Relaxed point defects in Bi2Fe4O9 (Pbam)

Each is one defect in a periodic cell, named by the atoms that it adds and removes. Nearby atoms may have rearranged, and its site needn't be the most stable one. Unless it was free, the lattice is the bulk crystal's, which may come from another functional.

One interstitial O atom (Bi8Fe16O37), relaxed in r2SCAN+U with the lattice free:
61
Lattice="-0.0208 -8.4849 0 8.0171 0.0194 6.0348 0.0415 16.9699 12.0696" pbc="T T T"
O 1.127 -1.679 1.477
Fe 0.006 0.01 1.573
Fe 2.801 -7.068 3.034
O 2.906 -3.465 3.034
Fe 1.197 -2.787 3.034
O 4.007 0.027 3.036
O 1.044 0.864 3.034
Fe 4.005 -4.217 4.492
Fe 0.007 0.01 4.495
O 5.033 -2.477 4.582
O 1.128 -1.679 4.591
O 2.973 2.507 4.607
O 5.219 -4.823 6.044
Bi 6.589 -2.736 6.035
O 6.814 -0.58 6.046
Bi 5.425 1.497 6.023
Bi 2.601 -1.465 6.086
O 1.208 0.602 6.061
Bi 1.459 2.765 6.071
O 2.833 4.847 6.06
O 5.066 -2.491 7.515
O 6.913 1.698 7.53
O 3.009 2.489 7.503
O 1.069 6.735 7.503
Fe 4.042 4.264 7.611
Fe 0.023 8.497 7.617
O 8.002 -4.21 8.31
O 7.009 -0.851 9.069
O 4.052 0.004 9.071
Fe 2.861 1.389 9.069
Fe 6.825 2.821 9.069
O 5.116 3.483 9.069
O 2.952 5.029 9.069
Fe 1.194 5.636 9.068
Fe 5.252 7.098 9.069
O 1.123 9.268 9.069
O 8.023 4.275 9.828
Fe 4.042 4.264 10.527
Fe 0.023 8.497 10.521
O 6.913 1.698 10.608
O 5.088 5.993 10.623
O 1.068 6.735 10.634
O 3.03 10.974 10.634
O 5.24 3.661 12.094
Bi 6.61 5.748 12.103
Bi 2.622 7.02 12.051
O 6.835 7.905 12.092
O 1.228 9.087 12.077
Bi 5.446 9.982 12.114
Bi 1.48 11.249 12.068
O 2.853 13.332 12.078
O 2.994 10.991 13.531
O 5.054 6.008 13.555
O 7.001 10.246 13.557
Fe 4.047 12.753 13.646
O 6.967 7.715 15.104
Fe 6.865 11.361 15.103
O 5.11 11.957 15.104
O 8.046 12.751 15.1
Fe 5.23 15.607 15.104
O 7.002 10.247 16.651
